Relaxed surfaces of W4Al (I4/m)

Miller indices refer to the conventional cell with roughly a = 7.0 Å, c = 3.1 Å. A slab's termination, or an adsorbate's site, needn't be the most stable one. Unless it was free, the lattice is the bulk crystal's, which may come from another functional.

A (110) slab (3 Al and 12 W atoms), relaxed in r2SCAN with the first 5 atoms held:
15
Lattice="3.1815 0 0 1.5908 4.9595 0 0 0 28.6387" pbc="T T F"
Al 1.591 0 12.329
W 3.182 2.056 13.309
W 1.591 3.98 14.385
W 1.591 0.98 15.233
W 3.182 2.904 16.309
Al 3.182 0.062 7.538
W 1.591 2.024 8.395
W 3.182 3.951 9.408
W 3.182 1.004 10.27
W 1.591 2.913 11.357
Al 3.182 0.011 17.266
W 1.591 2.06 18.272
W 3.182 3.998 19.346
W 3.182 1.036 20.252
W 1.591 2.915 21.091

A (121) slab (6 Al and 24 W atoms), relaxed in r2SCAN:
30
Lattice="5.2083 0 0 1.4576 6.7266 0 0 0 26.011" pbc="T T F"
Al 4.718 2.604 7.297
W 2.256 1.261 7.46
W 2.006 3.992 7.453
W 4.261 5.363 7.486
W 6.621 6.577 7.565
W 3.766 0.693 9.593
W 3.252 3.351 9.637
W 2.912 5.994 9.648
W 0.926 1.942 9.689
Al 5.704 4.656 9.679
W 4.76 2.738 11.844
W 2.435 1.321 11.881
W 1.903 3.985 11.938
W 4.222 5.402 11.902
Al 6.655 6.726 11.897
W 3.745 0.726 14.13
Al 0.982 2.048 14.114
W 3.416 3.371 14.109
W 5.735 4.788 14.073
W 2.877 6.035 14.167
W 0.046 0.104 16.322
Al 1.934 4.117 16.332
W 2.414 1.354 16.418
W 4.726 2.78 16.363
W 4.386 5.422 16.374
W 1.016 2.197 18.446
W 3.377 3.41 18.525
W 3.924 0.785 18.551
W 5.631 4.782 18.557
Al 2.92 6.169 18.714

A (310) slab (6 Al and 24 W atoms), relaxed in r2SCAN:
30
Lattice="3.1815 0 0 1.5908 11.0897 0 0 0 25.9475" pbc="T T F"
W 1.591 4.517 7.442
W 1.591 8.853 7.438
Al 3.182 2.198 7.495
W 3.182 6.696 7.5
W 3.182 10.914 7.527
W 3.182 4.423 9.542
W 3.182 0.047 9.587
W 1.591 2.256 9.742
W 1.591 6.632 9.669
Al 3.182 8.883 9.694
W 3.182 6.702 11.806
W 3.182 11.044 11.823
W 3.182 2.158 11.91
Al 1.591 4.426 11.851
W 1.591 8.908 11.943
W 1.591 2.278 14.038
W 1.591 6.617 14.005
Al 3.182 0.01 14.097
W 3.182 4.481 14.125
W 3.182 8.823 14.142
W 3.182 2.18 16.205
Al 3.182 6.643 16.253
W 1.591 8.893 16.279
W 1.591 0.013 16.406
W 1.591 4.389 16.36
W 3.182 4.611 18.42
W 3.182 8.829 18.447
Al 1.591 2.238 18.452
W 1.591 6.673 18.51
W 1.591 11.009 18.505

A (100) slab (4 Al and 16 W atoms), relaxed in r2SCAN:
20
Lattice="3.1815 0 0 0 7.0137 0 0 0 27.9816" pbc="T T F"
W 0 4.129 7.465
W 1.591 2.234 8.019
Al 0 0.064 8.734
W 1.591 4.925 9.422
W 0 2.799 10.095
W 1.591 0.774 10.876
W 0 5.659 11.463
Al 1.591 3.513 12.263
W 0 1.361 13.001
W 1.591 6.251 13.576
W 0 4.269 14.406
W 1.591 2.146 14.98
Al 0 7.007 15.718
W 1.591 4.862 16.518
W 0 2.733 17.105
W 1.591 0.708 17.887
W 0 5.595 18.559
Al 1.591 3.443 19.247
W 0 1.273 19.963
W 1.591 6.392 20.517

A (210) slab (14 Al and 56 W atoms), relaxed in r2SCAN:
70
Lattice="3.1815 0 0 0 31.3663 0 0 0 25.7182" pbc="T T F"
Al 0 0.174 7.519
W 1.591 2.329 7.725
W 1.591 18.039 7.832
W 0 4.444 8.091
W 0 20.072 8.052
W 1.591 6.585 8.316
W 1.591 22.226 8.349
W 0 8.608 8.692
W 0 24.262 8.693
Al 1.591 10.938 9.003
Al 1.591 26.615 9.003
W 0 13.232 9.269
W 0 28.878 9.254
W 1.591 15.334 9.566
W 1.591 31.058 9.628
W 0 1.903 9.821
W 0 17.541 9.813
W 1.591 4.06 10.229
W 1.591 19.732 10.226
Al 0 6.275 10.544
Al 0 21.949 10.561
W 1.591 8.522 10.764
W 1.591 24.196 10.761
W 0 10.689 11.236
W 0 26.355 11.23
W 1.591 28.518 11.336
W 1.591 12.857 11.359
W 0 15.01 11.769
W 0 30.684 11.811
Al 1.591 1.568 12.081
Al 1.591 17.251 12.109
W 0 3.83 12.342
W 0 19.516 12.336
W 1.591 5.992 12.78
W 1.591 21.677 12.783
W 0 8.123 12.938
W 0 23.804 12.935
W 1.591 10.284 13.377
W 1.591 25.965 13.382
Al 0 12.547 13.637
Al 0 28.23 13.609
W 1.591 14.797 13.908
W 1.591 30.471 13.949
W 0 1.258 14.359
W 0 16.963 14.382
W 1.591 3.426 14.482
W 1.591 19.126 14.488
W 0 5.593 14.954
W 0 21.285 14.957
Al 1.591 7.84 15.174
Al 1.591 23.532 15.158
W 0 10.055 15.489
W 0 25.749 15.492
W 1.591 12.212 15.897
W 1.591 27.94 15.905
W 0 14.424 16.09
W 0 30.147 16.152
W 1.591 0.883 16.449
W 1.591 16.603 16.464
Al 0 3.177 16.715
Al 0 18.866 16.715
W 1.591 5.507 17.026
W 1.591 21.22 17.026
W 0 7.53 17.403
W 0 23.255 17.369
W 1.591 9.671 17.628
W 1.591 25.409 17.666
W 0 27.442 17.886
W 0 11.786 17.994
Al 1.591 13.941 18.199

A (231) slab (14 Al and 56 W atoms), relaxed in r2SCAN:
70
Lattice="5.2083 0 0 -0.3497 18.1062 0 0 0 26.3574" pbc="T T F"
Al 4.858 18.002 7.552
W 0.075 7.603 7.844
W 2.486 16.748 7.851
W 2.98 6.437 8.239
W 0.139 15.454 8.223
W 0.587 5.2 8.432
W 2.987 14.262 8.439
W 3.473 3.918 8.721
W 0.695 12.936 8.725
Al 1.001 2.472 8.911
Al 3.413 11.55 8.918
W 3.731 1.298 9.324
W 0.93 10.336 9.372
W 3.834 8.946 9.684
W 1.107 18.001 9.766
W 1.454 7.705 9.976
W 3.904 16.739 10.004
W 4.391 6.341 10.394
W 1.606 15.388 10.401
Al 1.963 5.054 10.747
Al 4.393 14.102 10.742
W 4.713 3.781 10.995
W 1.931 12.831 11.002
W 2.376 2.423 11.384
W 4.799 11.471 11.37
W 0.019 1.198 11.597
W 2.44 10.24 11.573
W 0.115 8.882 12.001
W 2.583 17.938 12.032
Al 2.91 7.594 12.389
Al 0.147 16.659 12.392
W 0.476 6.326 12.713
W 2.914 15.38 12.722
W 3.361 4.961 13.081
W 0.584 14.013 13.08
W 1.012 3.727 13.276
W 3.439 12.781 13.277
W 3.897 2.363 13.644
W 1.109 11.415 13.635
Al 1.463 1.095 13.968
Al 3.876 10.135 13.966
W 1.44 8.857 14.325
W 3.908 17.912 14.356
W 4.354 7.49 14.76
W 1.583 16.555 14.784
W 1.996 6.265 14.974
W 4.432 15.323 14.987
W 4.868 4.908 15.362
W 2.092 13.963 15.356
Al 2.41 3.634 15.61
Al 4.838 12.692 15.615
W -0.018 2.348 15.963
W 2.417 11.407 15.957
W 2.919 0.983 16.381
W 0.119 10.055 16.353
W 2.916 8.793 16.591
W 0.189 17.849 16.674
W 0.642 7.391 17.034
W 3.093 16.459 16.986
Al 3.372 6.217 17.447
Al 0.61 15.245 17.439
W 0.9 4.771 17.636
W 3.328 13.858 17.632
W 3.786 3.488 17.926
W 1.036 12.533 17.919
W 1.392 2.251 18.118
W 3.884 11.34 18.134
W 4.297 1.085 18.513
W 1.538 10.046 18.506
Al 4.374 8.792 18.805

A (130) slab (6 Al and 24 W atoms), relaxed in r2SCAN:
30
Lattice="3.1815 0 0 1.5908 11.0897 0 0 0 27.4643" pbc="T T F"
W 3.182 0.332 7.62
W 3.182 3.521 7.92
Al 3.182 6.678 8.272
W 3.182 9.709 8.647
W 1.591 1.796 9.061
W 1.591 4.883 9.507
W 1.591 7.994 9.949
Al 3.182 0.009 10.455
W 3.182 3.097 10.877
W 3.182 6.207 11.251
W 3.182 9.291 11.755
W 1.591 1.433 12.215
Al 1.591 4.445 12.683
W 1.591 7.465 13.009
W 1.591 10.664 13.398
W 3.182 2.643 14.066
W 3.182 5.842 14.455
Al 3.182 8.862 14.781
W 1.591 0.785 15.25
W 1.591 4.016 15.709
W 1.591 7.1 16.213
W 1.591 10.211 16.587
Al 3.182 2.209 17.01
W 3.182 5.313 17.515
W 3.182 8.425 17.958
W 1.591 0.422 18.404
W 1.591 3.599 18.817
Al 1.591 6.63 19.192
W 1.591 9.786 19.545
W 3.182 1.886 19.845

A (120) slab (7 Al and 28 W atoms), relaxed in r2SCAN with the first 20 atoms held:
35
Lattice="3.1815 0 0 0 15.6832 0 0 0 25.7071" pbc="T T F"
W 0 0.011 10.434
W 0 6.345 10.518
Al 0 9.41 10.507
W 0 12.474 10.495
W 0 3.125 10.579
W 1.591 4.716 12.003
W 1.591 1.496 12.064
W 1.591 7.83 12.147
W 1.591 11.05 12.086
Al 1.591 14.115 12.075
Al 0 3.137 13.643
W 0 6.201 13.632
W 0 9.421 13.571
W 0 0.072 13.654
W 0 12.535 13.715
W 1.591 14.126 15.139
W 1.591 4.777 15.223
Al 1.591 7.842 15.212
W 1.591 10.906 15.2
W 1.591 1.557 15.284
Al 0 0.024 7.532
W 0 12.52 7.516
W 0 9.305 7.638
W 1.591 7.801 8.939
W 1.591 10.961 8.864
W 1.591 14.055 8.943
W 1.591 1.583 8.986
Al 1.591 4.714 9.098
W 0 0.036 16.593
Al 0 12.515 16.635
W 0 3.196 16.795
W 0 6.276 16.828
W 0 9.443 16.779
W 1.591 7.907 18.066
W 1.591 4.694 18.185
